Relaxed surfaces of MoS2P2 (P-3m1)

Miller indices refer to the conventional cell with roughly a = 3.2 Å, c = 21.4 Å. A slab's termination, or an adsorbate's site, needn't be the most stable one. Unless it was free, the lattice is the bulk crystal's, which may come from another functional.

A (0001) slab (2 Mo, 4 P and 4 S atoms), relaxed in r2SCAN+rVV10:
10
Lattice="3.2083 0 0 -1.6042 2.7785 0 0 0 33.1189" pbc="T T F"
S 1.604 0.926 7.268
Mo 0 1.852 8.812
S 1.604 0.926 10.359
P 0 1.852 13.587
P 1.604 0.926 14.825
P 0 1.852 18.294
P 1.604 0.926 19.532
S 0 1.852 22.76
Mo 1.604 0.926 24.307
S 0 1.852 25.85

A (0001) slab (2 Mo, 4 P and 4 S atoms), relaxed in r2SCAN+rVV10:
10
Lattice="3.2083 0 0 -1.6042 2.7785 0 0 0 32.7687" pbc="T T F"
P 0 1.852 7.291
P 1.604 0.926 8.529
S 0 1.852 11.742
Mo 1.604 0.926 13.288
S 0 1.852 14.832
S 1.604 0.926 17.936
Mo 0 1.852 19.481
S 1.604 0.926 21.027
P 0 1.852 24.24
P 1.604 0.926 25.478
